Relaxed structures from a DFT study of a Si vacancy near the interface of Si4O5N2 on Si(001)

They can include metastable forms and reference structures, such as a clean host or a free molecule. Learned potentials proposed many of the starting structures, and made any amorphous part.

A periodic cell (H6N22O54Si153, charge +2), relaxed in r2SCAN:
235
Lattice="11.5491 0 0 0 11.5491 0 -0.5436 -0.5228 28.8671" pbc="T T T"
O 10.896 7.3 0.168
O 3.173 11.393 0.249
Si 4.79 11.327 0.449
O 0.347 11.404 0.382
Si 10.247 11.442 0.523
Si 9.313 3.835 0.582
Si 2.233 3.588 0.753
Si 4.534 8.104 0.802
Si 5.216 3.508 0.885
Si 9.436 7.437 0.984
Si 2.266 7.681 1.118
Si 1.788 11.411 1.183
O 5.586 7.039 1.422
O 4.926 9.761 1.367
Si 9.634 1.813 1.825
Si 9.411 9.574 1.925
Si 5.526 1.402 2.139
Si 1.802 5.571 2.059
Si 9.374 5.521 2.233
Si 5.54 5.551 2.227
Si 2.014 1.792 2.437
Si 1.718 9.489 2.479
Si 5.275 10.249 3.034
Si 7.669 1.716 3.234
Si 11.423 1.845 3.442
Si 11.393 5.566 3.438
Si 7.47 5.585 3.549
Si 11.178 9.453 3.505
Si 7.527 9.604 3.478
Si 3.621 5.617 3.555
Si 3.956 1.567 3.939
Si 3.234 9.836 4.245
Si 7.607 -0.032 4.82
Si 7.534 3.606 4.784
Si 11.304 7.496 4.817
Si 7.468 7.585 4.814
Si 11.342 11.414 4.769
Si 3.771 3.708 4.933
Si 11.41 3.698 4.862
Si 3.623 7.562 4.952
Si 5.496 0.151 5.933
Si 1.831 11.14 5.953
Si 9.489 -0.098 6.223
Si 1.794 3.612 6.208
Si 9.457 3.689 6.181
Si 1.653 7.462 6.237
Si 9.396 7.541 6.188
Si 5.582 7.632 6.222
Si 5.68 3.77 6.255
Si 1.87 1.586 7.402
Si 5.493 9.678 7.386
Si 1.664 9.416 7.532
Si 9.415 9.495 7.525
Si 5.64 1.826 7.557
Si 9.5 1.789 7.582
Si 1.748 5.534 7.587
Si 9.416 5.617 7.557
Si 5.644 5.7 7.59
Si -0.063 1.685 8.842
Si 3.621 9.517 8.833
Si 7.445 9.58 8.82
Si 3.7 1.732 8.875
Si 7.557 1.769 8.916
Si 3.689 5.633 8.928
Si 11.357 5.604 8.925
Si 11.325 9.486 8.911
Si 7.533 5.666 8.963
Si -0.116 3.621 10.221
Si 3.68 3.656 10.235
Si 3.659 7.615 10.232
Si 7.492 7.652 10.226
Si -0.158 -0.17 10.304
Si 3.657 -0.167 10.267
Si 7.511 -0.137 10.302
Si 7.517 3.69 10.254
Si -0.173 7.573 10.259
Si 1.781 3.649 11.623
Si 9.466 3.613 11.552
Si 5.593 3.672 11.608
Si 1.748 7.574 11.641
Si 9.44 7.638 11.585
Si 5.573 7.672 11.597
Si 1.771 -0.168 11.683
Si 5.558 -0.157 11.651
Si 9.456 -0.146 11.656
Si 9.486 5.608 12.769
Si 5.535 5.692 12.818
Si 1.761 5.59 12.937
Si 5.561 1.757 13.009
Si 9.444 1.761 13.036
Si 1.751 1.754 13.056
Si 1.807 9.467 13.079
Si 5.615 9.529 13.104
Si 9.452 9.504 13.057
Si 7.524 5.755 13.999
Si -0.22 5.449 14.211
Si 3.696 5.674 14.293
Si -0.185 1.709 14.428
Si 7.481 1.721 14.369
Si 3.675 1.813 14.436
Si -0.154 9.43 14.393
Si 3.715 9.465 14.525
Si 7.559 9.627 14.502
Si 7.33 3.856 15.269
Si -0.126 7.363 15.509
Si 7.539 7.534 15.55
Si 3.616 3.811 15.738
Si -0.186 -0.229 15.81
Si 3.737 -0.097 15.819
Si -0.267 3.622 15.81
Si 3.739 7.472 15.861
Si 7.623 -0.014 16.055
Si 9.065 3.854 16.739
Si 5.63 4.441 16.792
Si 9.485 7.079 16.761
Si 5.791 6.794 16.926
Si 1.684 6.879 16.918
Si 1.748 0.177 17.026
H 1.729 1.676 17.028
Si 1.703 4.37 17.059
Si 5.58 -0.039 17.319
N 9.288 5.424 17.396
Si 9.68 -0.033 17.487
O 8.303 2.755 17.769
O 1.363 7.841 18.215
O 5.36 10.108 18.205
O 6.049 3.949 18.336
N 5.654 1.34 18.442
N 9.76 7.631 18.399
O 10.235 1.122 18.545
O 1.974 3.699 18.54
O 6.303 6.981 18.477
O 9.468 10.233 18.458
Si 6.908 2.594 18.614
Si 9.697 6.002 18.935
Si 1.845 -0.058 19.366
O 11.128 5.439 19.448
Si 9.381 8.931 19.416
O 3.411 8.66 19.547
Si 4.423 9.932 19.549
N 3.561 -0.107 19.621
Si 1.802 8.368 19.677
Si 4.541 1.316 19.808
Si 7.135 7.056 19.87
N 1.044 1.479 19.955
Si 1.919 3.033 20.027
N 7.796 8.658 20.016
N 1.183 9.983 20.047
Si 10.867 1.316 20.051
O 7.415 2.309 20.116
N 8.481 5.913 20.111
N 3.479 2.521 20.579
O 1.349 7.096 20.669
O 7.552 -0.311 20.824
Si 0.441 5.695 20.806
O 10.371 9.009 20.754
O 5.404 9.694 20.812
O 10.598 -0.021 20.911
O 10.164 2.488 20.935
H 6.134 6.82 20.911
O 1.322 4.291 20.965
Si 7.007 9.734 21.071
Si 7.052 1.18 21.25
Si -0.106 10.18 21.172
N 5.368 1.168 21.367
Si 9.009 5.626 21.714
N 10.743 5.853 22.023
H 2.905 0.518 22.106
Si 3.872 1.619 22.087
O 8.621 4.145 22.231
Si 9.258 2.665 22.293
O 8.006 1.639 22.475
O 8.1 6.669 22.56
O 7.293 9.248 22.609
O 0.539 10.359 22.664
O 5.636 7.365 23.349
Si 7.219 7.788 23.302
O 10.159 2.471 23.621
O 3.908 2.061 23.669
H 1.282 4.766 23.726
Si 10.941 6.147 23.71
O 10.759 7.733 24.058
Si 0.988 10.874 24.156
H 7.025 4.404 24.336
N 0.839 5.453 24.323
O 3.2 8.034 24.317
O 2.49 -0.071 24.397
O 9.646 5.512 24.479
O 0.023 0.525 24.632
Si 4.69 7.47 24.651
Si 3.555 1.041 24.923
N 7.823 7.729 24.915
Si 10.488 1.662 24.975
N 0.852 9.456 25.11
N 7.097 4.936 25.194
Si 8.377 6.069 25.315
Si 10.878 8.733 25.332
O 4.909 0.279 25.403
O 4.593 6.01 25.396
Si 2.163 8.463 25.511
O 9.765 9.897 25.458
O 9.199 0.926 25.641
N 5.366 8.61 25.76
Si 1.33 5.534 25.972
Si 7.046 8.814 26.013
N 7.255 10.543 26.042
O 11.057 2.722 26.057
O 3.037 1.914 26.201
Si 5.723 5.13 26.187
O 1.802 7.057 26.241
Si 8.888 11.011 26.254
O 2.457 4.441 26.394
Si 5.909 -0.089 26.629
O 2.931 9.364 26.609
O 10.867 7.877 26.706
N 5.087 3.653 26.818
Si 3.393 3.283 27.025
N 0.01 5.232 27.049
N 8.842 6.139 26.952
Si 4.426 9.068 27.083
O 6.407 1.259 27.386
Si -0.362 3.587 27.406
Si 10.438 6.486 27.428
O 6.249 5.955 27.505
O 7.38 8.346 27.544
N 5.032 10.51 27.83
Si 7.589 6.766 27.949
O 9.201 11.001 27.855
Si 6.072 2.748 27.953
O 4.353 7.845 28.141
O 0.714 2.805 28.344
O 9.899 3.62 28.35
O 7.45 3.39 28.485
H 1.243 7.469 28.622
N 3.209 3.112 28.787

A periodic cell (H6N22O54Si153), relaxed in r2SCAN:
235
Lattice="11.5491 0 0 0 11.5491 0 -0.5436 -0.5228 28.8671" pbc="T T T"
O 11.013 7.104 0.134
Si 9.394 3.78 0.531
Si 2.234 3.506 0.647
O 0.646 11.068 0.603
O 3.452 11.144 0.57
Si 10.54 11.277 0.568
Si 5.233 3.417 0.839
O 5.405 6.333 0.805
Si 5.093 11.304 0.811
Si 4.562 7.708 0.905
Si 9.597 7.323 0.995
Si 2.257 7.612 1.107
Si 2.071 11.17 1.471
Si 9.698 1.724 1.756
Si 9.833 9.427 1.923
Si 1.745 5.486 1.957
Si 5.503 5.322 2.117
Si 5.557 1.604 2.162
Si 9.413 5.415 2.232
Si 1.952 1.783 2.311
O 5.112 8.322 2.327
Si 5.738 9.812 2.642
Si 2.158 9.168 2.874
Si 7.701 1.71 3.201
Si 7.942 9.525 3.282
Si 11.426 1.841 3.412
Si 7.439 5.544 3.447
Si 11.407 5.525 3.439
Si 3.564 5.647 3.447
Si -0.051 9.386 3.586
Si 3.803 1.861 3.718
Si 3.383 7.713 4.587
Si 7.783 11.404 4.648
Si 7.503 3.591 4.743
Si 7.498 7.574 4.668
Si -0.076 11.434 4.777
Si 11.372 3.678 4.863
Si 3.652 3.851 4.892
Si 11.276 7.446 4.851
Si 5.629 10.571 5.072
Si 4.012 0.519 5.605
Si 5.449 7.561 5.92
Si 1.808 -0.078 6.233
Si 1.719 3.695 6.242
Si 5.585 3.704 6.162
Si 9.398 3.678 6.159
Si 1.657 7.532 6.175
Si 9.336 7.497 6.152
Si 9.55 11.431 6.165
Si 5.574 9.456 7.254
Si 5.244 1.738 7.37
Si 5.536 5.675 7.409
Si 9.343 1.764 7.535
Si 9.361 5.605 7.536
Si 1.684 9.495 7.486
Si 9.427 9.471 7.468
Si 1.606 1.797 7.624
Si 1.692 5.639 7.569
Si 7.288 1.663 8.715
Si 3.662 9.54 8.731
Si 7.444 9.494 8.741
Si 7.414 5.651 8.848
Si 3.532 1.827 8.949
Si 11.235 1.788 8.944
Si 11.295 5.642 8.91
Si 3.651 5.661 8.872
Si 11.329 9.506 8.862
Si 7.352 3.63 10.098
Si 3.6 -0.155 10.215
Si 7.408 -0.178 10.197
Si 7.45 7.606 10.176
Si 11.331 7.608 10.233
Si 3.64 7.652 10.168
Si 11.305 -0.155 10.281
Si 3.597 3.737 10.264
Si 11.288 3.707 10.27
Si 9.289 3.634 11.499
Si 9.384 7.628 11.547
Si 1.708 -0.168 11.639
Si 5.496 -0.159 11.607
Si 9.349 -0.155 11.595
Si 1.681 3.685 11.621
Si 5.529 3.69 11.586
Si 1.717 7.591 11.593
Si 5.536 7.677 11.555
Si 9.378 5.614 12.747
Si 5.488 5.709 12.799
Si 1.693 5.622 12.925
Si 1.692 1.762 13.018
Si 5.506 1.76 12.972
Si 9.354 1.765 12.976
Si 1.746 9.475 13.045
Si 9.369 9.505 13.015
Si 5.559 9.532 13.069
Si 7.455 5.793 14.011
Si 11.247 5.458 14.177
Si 7.421 1.731 14.346
Si 3.643 5.681 14.267
Si -0.259 1.716 14.376
Si 3.621 1.815 14.401
Si -0.226 9.431 14.352
Si 3.661 9.465 14.494
Si 7.498 9.63 14.484
Si 7.282 3.87 15.251
Si -0.197 7.369 15.487
Si 7.483 7.558 15.574
Si 3.571 3.815 15.711
Si -0.241 -0.221 15.774
Si 3.693 -0.095 15.789
Si 11.23 3.627 15.775
Si 3.694 7.476 15.841
Si 7.579 -0.009 16.032
Si 9.02 3.865 16.719
Si 5.583 4.452 16.774
Si 9.439 7.085 16.769
Si 5.742 6.805 16.944
Si 1.635 6.882 16.882
Si 1.701 0.176 16.994
H 1.677 1.675 17.012
Si 1.659 4.367 17.032
Si 5.542 -0.039 17.289
N 9.234 5.427 17.406
Si 9.645 -0.041 17.474
O 8.267 2.752 17.747
O 1.342 7.854 18.187
O 5.337 10.112 18.191
O 6.007 3.951 18.318
N 5.616 1.342 18.414
N 9.742 7.624 18.411
O 9.455 10.221 18.449
O 1.946 3.7 18.52
O 6.259 6.974 18.504
O 10.202 1.097 18.556
Si 6.867 2.597 18.583
Si 9.661 5.996 18.942
Si 1.817 -0.06 19.337
O 11.096 5.426 19.442
Si 9.373 8.93 19.422
O 3.398 8.659 19.537
Si 4.409 9.935 19.539
N 3.533 -0.111 19.602
Si 1.787 8.369 19.649
Si 4.511 1.315 19.783
N 1.024 1.48 19.934
Si 7.111 7.065 19.888
Si 1.901 3.032 20.008
N 7.784 8.664 20.016
N 1.167 9.981 20.032
Si 10.848 1.304 20.052
O 7.372 2.326 20.09
N 8.458 5.925 20.138
N 3.461 2.52 20.569
O 1.339 7.092 20.634
O 7.547 -0.295 20.792
Si 0.424 5.697 20.787
O 10.363 9.021 20.762
O 5.399 9.704 20.8
O 10.123 2.486 20.903
O 1.304 4.291 20.948
H 6.12 6.846 20.944
O 10.625 -0.014 20.959
Si 7.005 9.751 21.067
Si 7.027 1.19 21.218
Si -0.091 10.171 21.195
N 5.346 1.142 21.329
Si 9.003 5.661 21.746
N 10.747 5.885 22.015
H 2.857 0.542 22.101
Si 3.871 1.6 22.08
O 8.634 4.166 22.249
Si 9.236 2.668 22.273
O 7.961 1.668 22.447
O 8.094 6.715 22.588
O 7.331 9.299 22.606
O 0.597 10.301 22.68
Si 7.257 7.863 23.36
O 5.665 7.514 23.457
O 10.152 2.404 23.57
O 4.013 1.986 23.665
H 1.313 4.777 23.687
Si 10.996 6.186 23.697
O 10.854 7.772 24.048
Si 1.077 10.846 24.167
H 7.082 4.42 24.317
N 0.909 5.497 24.274
O 2.59 -0.117 24.408
O 3.294 8.174 24.446
O 9.687 5.568 24.454
O 0.113 0.527 24.565
Si 4.762 7.579 24.798
Si 10.55 1.631 24.927
Si 3.664 0.991 24.95
N 7.871 7.785 24.963
N 7.131 4.989 25.152
N 0.939 9.478 25.192
Si 8.418 6.105 25.314
O 4.634 6.075 25.433
Si 10.964 8.733 25.355
O 9.841 9.887 25.431
O 4.995 0.23 25.494
O 9.314 0.895 25.676
Si 2.252 8.509 25.659
O -0.424 2.752 25.925
Si 1.409 5.533 25.93
N 5.433 8.641 25.987
Si 7.129 8.842 26.138
O 3.119 1.915 26.165
Si 5.777 5.172 26.182
N 7.377 10.564 26.185
O 2.531 4.429 26.308
O 1.872 7.048 26.261
Si 9.033 10.985 26.324
O 10.928 7.849 26.707
Si 6.01 -0.06 26.757
N 5.15 3.694 26.797
O 3 9.324 26.831
N 8.914 6.115 26.934
Si 3.459 3.289 26.997
N 0.08 5.194 26.971
Si -0.31 3.555 27.313
Si 4.516 9.156 27.346
O 6.551 1.343 27.356
O 6.343 6.046 27.438
Si 10.518 6.427 27.39
O 7.57 8.355 27.629
O 9.573 10.92 27.864
Si 6.13 2.803 27.956
Si 7.702 6.754 27.978
N 5.162 10.614 28.014
O 0.767 2.734 28.194
O 9.941 3.548 28.244
O 7.495 3.471 28.5
O 4.541 8.102 28.559
N 3.23 3.069 28.725
H 1.14 7.658 28.738

A periodic cell (H6N22O54Si153, charge +2), relaxed in HSE06:
235
Lattice="11.5491 0 0 0 11.5491 0 -0.5436 -0.5228 28.8671" pbc="T T T"
O 10.887 7.271 0.152
O 0.376 11.349 0.356
O 3.266 11.407 0.359
Si 10.28 11.419 0.505
Si 9.294 3.843 0.562
Si 4.893 11.308 0.645
Si 2.151 3.66 0.656
O 5.291 6.253 0.771
Si 4.516 7.669 0.824
Si 5.114 3.417 0.874
Si 9.447 7.435 0.978
Si 2.225 7.673 1.079
Si 1.82 11.389 1.157
Si 9.595 1.802 1.804
Si 9.499 9.569 1.924
Si 5.586 1.491 2.102
Si 5.469 5.33 2.135
Si 1.767 5.596 2.06
Si 1.799 1.888 2.226
Si 9.386 5.516 2.22
O 5.129 8.268 2.221
Si 1.825 9.508 2.5
Si 5.333 9.867 2.541
Si 7.656 1.763 3.272
Si 11.347 1.869 3.437
Si 3.78 2.058 3.378
Si 11.385 5.569 3.447
Si 7.57 9.639 3.38
Si 7.425 5.6 3.454
Si 3.62 5.69 3.536
Si 11.273 9.445 3.49
Si 3.449 9.934 4.175
Si 7.497 7.613 4.715
Si 11.423 11.414 4.74
Si 7.707 -0.073 4.769
Si 7.546 3.656 4.76
Si 11.343 7.502 4.817
Si 11.391 3.708 4.865
Si 3.725 3.786 4.944
Si 3.638 7.648 4.941
Si 1.947 11.19 5.892
Si 9.405 7.521 6.138
Si 1.766 3.618 6.216
Si 5.685 3.685 6.205
Si 9.45 3.692 6.184
Si 1.701 7.465 6.223
Si 5.633 7.535 6.168
Si 9.579 11.425 6.21
Si 5.947 11.39 6.313
Si 1.885 1.588 7.393
Si 9.436 5.62 7.544
Si 1.744 9.44 7.479
Si 5.614 9.435 7.544
Si 9.476 9.459 7.502
Si 5.614 1.769 7.551
Si 9.514 1.771 7.557
Si 1.757 5.549 7.583
Si 5.658 5.62 7.555
Si -0.049 1.67 8.829
Si 3.696 1.694 8.89
Si 7.585 1.704 8.905
Si 3.709 5.599 8.908
Si 7.549 5.614 8.938
Si 11.373 5.588 8.918
Si -0.149 9.478 8.871
Si 3.65 9.471 8.859
Si 7.578 9.488 8.9
Si -0.105 3.606 10.206
Si 3.699 3.633 10.226
Si 7.527 3.649 10.235
Si -0.131 7.563 10.235
Si 3.677 7.566 10.238
Si 7.536 -0.181 10.314
Si 7.542 7.563 10.264
Si 3.681 11.345 10.276
Si -0.137 11.36 10.283
Si 9.487 3.568 11.534
Si 1.794 3.62 11.607
Si 5.612 3.639 11.597
Si 1.769 7.538 11.64
Si 5.597 7.639 11.594
Si 9.496 7.593 11.587
Si 1.784 -0.199 11.677
Si 5.581 -0.189 11.656
Si 9.489 -0.177 11.654
Si 9.516 5.565 12.76
Si 5.553 5.658 12.807
Si 1.774 5.556 12.931
Si 1.764 1.73 13.042
Si 5.579 1.731 13.005
Si 9.462 1.733 13.03
Si 9.471 9.471 13.049
Si 1.821 9.436 13.069
Si 5.632 9.495 13.102
Si 7.549 5.732 13.975
Si -0.199 5.409 14.211
Si 3.713 5.644 14.277
Si -0.167 1.688 14.42
Si 7.501 1.696 14.36
Si 3.687 1.789 14.422
Si -0.138 9.397 14.386
Si 3.728 9.438 14.515
Si 7.577 9.602 14.494
Si 7.351 3.837 15.25
Si -0.117 7.33 15.505
Si 7.556 7.502 15.531
Si 3.622 3.788 15.722
Si -0.175 -0.252 15.792
Si 3.739 -0.119 15.804
Si -0.256 3.598 15.811
Si 3.752 7.441 15.841
Si 7.628 -0.034 16.046
Si 9.071 3.837 16.736
Si 5.64 4.426 16.758
Si 9.492 7.047 16.757
Si 5.806 6.775 16.908
Si 1.702 6.855 16.906
Si 1.752 0.172 17.01
H 1.734 1.673 16.983
Si 1.715 4.353 17.048
Si 5.575 -0.049 17.309
N 9.289 5.401 17.406
Si 9.689 -0.053 17.465
O 8.294 2.727 17.74
O 1.399 7.821 18.202
O 5.351 10.106 18.196
O 6.048 3.934 18.299
N 5.642 1.334 18.419
N 9.75 7.617 18.387
O 9.478 10.212 18.426
O 10.244 1.093 18.526
O 1.979 3.696 18.532
O 6.316 6.973 18.455
Si 6.899 2.58 18.585
Si 9.683 5.997 18.943
Si 1.844 -0.058 19.352
Si 9.386 8.926 19.4
O 11.111 5.441 19.46
Si 4.423 9.936 19.544
N 3.557 -0.107 19.604
O 3.417 8.661 19.553
Si 1.812 8.362 19.666
Si 4.533 1.317 19.789
N 1.043 1.48 19.933
Si 7.131 7.072 19.859
Si 10.869 1.303 20.032
Si 1.915 3.035 20.019
N 7.799 8.67 19.999
N 1.19 9.979 20.033
O 7.399 2.31 20.088
N 8.47 5.935 20.123
N 3.473 2.516 20.568
O 1.347 7.097 20.657
O 10.379 9.015 20.731
O 7.553 -0.301 20.811
Si 0.43 5.704 20.808
O 5.411 9.706 20.798
O 10.625 -0.023 20.912
O 10.142 2.474 20.89
H 6.116 6.854 20.893
O 1.309 4.295 20.953
Si 7.013 9.744 21.058
Si 7.041 1.187 21.224
Si -0.091 10.172 21.169
N 5.362 1.164 21.336
Si 8.995 5.656 21.729
N 10.733 5.895 22.026
H 2.901 0.513 22.093
Si 3.875 1.608 22.07
Si 9.247 2.669 22.25
O 8.637 4.158 22.21
O 7.982 1.665 22.445
O 8.051 6.677 22.573
O 7.303 9.264 22.592
O 0.552 10.331 22.667
Si 7.197 7.824 23.318
O 5.604 7.469 23.406
O 10.158 2.442 23.558
O 3.947 2.035 23.651
H 1.276 4.807 23.709
Si 10.935 6.189 23.711
O 10.777 7.77 24.081
Si 1.003 10.873 24.153
H 7.034 4.398 24.339
N 0.831 5.485 24.311
O 2.501 -0.064 24.389
O 3.209 8.12 24.404
O 9.624 5.564 24.458
O 0.03 0.528 24.597
Si 4.686 7.534 24.732
Si 3.569 1.044 24.919
Si 10.48 1.654 24.92
N 7.795 7.766 24.929
N 7.082 4.962 25.175
N 0.871 9.493 25.164
Si 8.354 6.106 25.304
O 4.577 6.041 25.397
Si 10.891 8.765 25.357
O 4.891 0.277 25.464
O 9.762 9.912 25.466
O 9.201 0.926 25.605
Si 2.173 8.499 25.608
N 5.352 8.614 25.906
O 11.027 2.751 25.969
Si 1.311 5.554 25.96
O 3.032 1.961 26.15
Si 7.04 8.846 26.06
N 7.247 10.573 26.072
Si 5.715 5.165 26.175
O 1.782 7.067 26.262
Si 8.885 11.03 26.253
O 2.439 4.472 26.392
Si 5.904 -0.061 26.692
O 10.863 7.914 26.729
N 5.07 3.7 26.837
O 2.932 9.31 26.777
N 8.836 6.162 26.934
Si 3.374 3.308 27.003
N -0.038 5.249 26.997
Si -0.444 3.612 27.317
Si 4.448 9.111 27.257
O 6.428 1.319 27.377
O 6.261 6.047 27.433
Si 10.425 6.51 27.408
O 7.454 8.391 27.572
O 9.222 -0.505 27.849
Si 7.602 6.801 27.935
N 5.069 10.577 27.938
Si 6.035 2.78 27.964
O 9.796 3.558 28.234
O 0.652 2.883 28.252
O 4.469 8.049 28.469
O 7.353 3.451 28.595
H 1.102 7.495 28.64
N 3.145 3.067 28.748

A periodic cell (H6N22O54Si153, charge +1, net moment 1 μB), relaxed in HSE06:
235
Lattice="11.5491 0 0 0 11.5491 0 -0.5436 -0.5228 28.8671" pbc="T T T"
O 10.881 7.267 0.157
O 0.37 11.349 0.354
O 3.258 11.398 0.358
Si 10.274 11.415 0.516
Si 9.293 3.834 0.574
Si 2.162 3.637 0.674
Si 4.885 11.299 0.661
O 5.293 6.245 0.774
Si 4.509 7.657 0.831
Si 5.131 3.403 0.88
Si 9.441 7.43 0.99
Si 2.218 7.65 1.079
Si 1.813 11.371 1.163
Si 9.586 1.795 1.816
Si 9.478 9.567 1.931
Si 5.579 1.488 2.115
Si 5.474 5.321 2.139
Si 1.768 5.574 2.07
Si 9.378 5.51 2.229
O 5.115 8.26 2.223
Si 1.809 1.862 2.251
Si 1.81 9.485 2.497
Si 5.317 9.861 2.551
Si 7.651 1.741 3.287
Si 11.345 1.858 3.443
Si 3.78 2 3.438
Si 7.554 9.657 3.39
Si 7.42 5.599 3.469
Si 11.381 5.56 3.453
Si 3.622 5.67 3.543
Si 11.258 9.441 3.486
Si 3.433 9.938 4.167
Si 7.485 7.621 4.717
Si 11.408 11.404 4.749
Si 7.665 -0.073 4.81
Si 7.536 3.648 4.766
Si 11.335 7.5 4.817
Si 11.387 3.699 4.871
Si 3.64 7.642 4.937
Si 3.732 3.768 4.959
Si 1.941 11.181 5.87
Si 9.397 7.527 6.14
Si 5.718 11.421 6.13
Si 1.766 3.614 6.22
Si 5.685 3.673 6.231
Si 9.444 3.686 6.189
Si 1.699 7.467 6.219
Si 5.624 7.559 6.181
Si 9.552 11.43 6.194
Si 1.895 1.577 7.386
Si 5.655 1.729 7.543
Si 9.433 5.622 7.542
Si 1.744 9.442 7.477
Si 5.622 9.498 7.504
Si 9.464 9.469 7.501
Si 9.513 1.765 7.563
Si 1.759 5.551 7.581
Si 5.661 5.63 7.55
Si -0.044 1.67 8.82
Si 3.668 9.476 8.835
Si 3.723 1.698 8.866
Si 7.577 1.725 8.907
Si 3.715 5.604 8.905
Si 7.549 5.622 8.941
Si 11.374 5.591 8.914
Si -0.154 9.481 8.862
Si 7.55 9.494 8.88
Si -0.098 3.606 10.201
Si 3.708 3.631 10.215
Si 7.545 3.653 10.238
Si -0.129 7.568 10.23
Si 3.684 7.578 10.227
Si 7.547 -0.174 10.302
Si 7.549 7.58 10.255
Si 3.687 11.35 10.259
Si -0.132 11.362 10.279
Si 9.496 3.584 11.538
Si 5.589 -0.184 11.642
Si 9.492 -0.172 11.647
Si 1.804 3.626 11.6
Si 5.621 3.646 11.59
Si 1.776 7.545 11.631
Si 5.605 7.643 11.586
Si 9.499 7.597 11.584
Si 1.794 -0.195 11.666
Si 9.531 5.575 12.764
Si 5.561 5.663 12.803
Si 1.783 5.563 12.924
Si 1.771 1.734 13.035
Si 5.585 1.735 12.996
Si 9.471 1.738 13.024
Si 9.48 9.477 13.044
Si 1.827 9.442 13.063
Si 5.638 9.502 13.093
Si 7.558 5.736 13.972
Si -0.187 5.42 14.212
Si 3.721 5.649 14.273
Si -0.16 1.695 14.416
Si 7.507 1.701 14.353
Si 3.695 1.794 14.415
Si -0.13 9.403 14.383
Si 3.735 9.442 14.509
Si 7.584 9.605 14.488
Si 7.359 3.841 15.248
Si -0.105 7.339 15.507
Si 7.564 7.507 15.529
Si 3.63 3.792 15.719
Si -0.168 -0.245 15.79
Si 3.746 -0.115 15.8
Si -0.246 3.604 15.808
Si 3.761 7.447 15.838
Si 7.633 -0.031 16.041
Si 9.08 3.841 16.733
Si 5.647 4.43 16.756
Si 9.501 7.052 16.754
Si 5.814 6.779 16.904
Si 1.712 6.859 16.905
Si 1.759 0.176 17.008
H 1.744 1.676 16.995
Si 1.724 4.356 17.046
Si 5.581 -0.046 17.305
N 9.297 5.405 17.407
Si 9.694 -0.048 17.462
O 8.303 2.734 17.745
O 1.409 7.82 18.209
O 5.357 10.111 18.199
O 6.053 3.937 18.3
N 5.649 1.336 18.421
N 9.756 7.621 18.389
O 9.486 10.218 18.43
O 10.247 1.096 18.532
O 1.987 3.702 18.536
O 6.323 6.976 18.456
Si 6.905 2.584 18.583
Si 9.689 6.001 18.942
Si 1.849 -0.056 19.349
Si 9.392 8.93 19.399
O 11.116 5.445 19.465
Si 4.429 9.941 19.545
N 3.562 -0.103 19.608
O 3.425 8.665 19.561
Si 1.819 8.364 19.669
Si 4.54 1.32 19.789
N 1.049 1.483 19.935
Si 7.139 7.075 19.856
Si 10.875 1.305 20.034
Si 1.921 3.038 20.019
N 7.805 8.673 20
N 1.196 9.981 20.036
O 7.404 2.312 20.088
N 8.477 5.938 20.124
N 3.478 2.518 20.572
O 1.353 7.1 20.664
O 10.384 9.018 20.733
O 7.56 -0.3 20.817
Si 0.435 5.707 20.812
O 5.418 9.71 20.8
O 10.632 -0.021 20.916
O 10.149 2.475 20.898
H 6.124 6.857 20.892
O 1.315 4.297 20.957
Si 7.019 9.745 21.061
Si 7.047 1.189 21.224
Si -0.085 10.174 21.171
N 5.367 1.166 21.338
Si 8.999 5.659 21.731
N 10.738 5.895 22.03
H 2.908 0.508 22.093
Si 3.879 1.605 22.073
O 8.642 4.159 22.21
Si 9.253 2.67 22.256
O 7.986 1.667 22.447
O 8.053 6.679 22.572
O 7.307 9.262 22.594
O 0.555 10.33 22.671
Si 7.199 7.822 23.322
O 5.605 7.47 23.408
O 10.158 2.443 23.569
O 3.95 2.029 23.654
H 1.261 4.785 23.72
Si 10.937 6.186 23.717
O 10.781 7.767 24.085
Si 1.002 10.871 24.16
H 7.038 4.393 24.338
N 0.829 5.476 24.317
O 2.499 -0.064 24.39
O 3.21 8.116 24.404
O 9.621 5.562 24.456
O 0.028 0.527 24.601
Si 4.687 7.53 24.736
Si 3.571 1.04 24.925
Si 10.478 1.651 24.932
N 7.795 7.763 24.932
N 7.082 4.959 25.173
N 0.871 9.489 25.167
Si 8.353 6.101 25.31
O 4.578 6.033 25.393
Si 10.891 8.76 25.365
O 4.889 0.267 25.466
O 9.762 9.907 25.473
O 9.198 0.918 25.606
Si 2.175 8.495 25.61
N 5.351 8.607 25.911
O 11.023 2.744 25.984
Si 1.312 5.545 25.968
Si 7.038 8.839 26.067
N 7.244 10.565 26.076
O 3.033 1.958 26.152
Si 5.715 5.156 26.175
O 1.782 7.06 26.257
Si 8.882 11.024 26.263
O 2.441 4.465 26.396
Si 5.9 -0.07 26.701
O 10.864 7.903 26.731
N 5.072 3.693 26.835
O 2.933 9.306 26.776
N 8.838 6.155 26.936
Si 3.378 3.302 27.016
N -0.035 5.241 27.005
Si -0.435 3.603 27.336
Si 4.446 9.103 27.268
O 6.428 1.313 27.37
O 6.263 6.043 27.427
Si 10.425 6.501 27.418
O 7.456 8.382 27.574
Si 7.603 6.791 27.944
N 5.066 10.569 27.945
O 9.218 11.04 27.855
Si 6.038 2.774 27.97
O 0.668 2.868 28.257
O 9.813 3.559 28.26
O 4.461 8.03 28.465
O 7.37 3.444 28.573
H 1.104 7.445 28.629
N 3.155 3.057 28.756
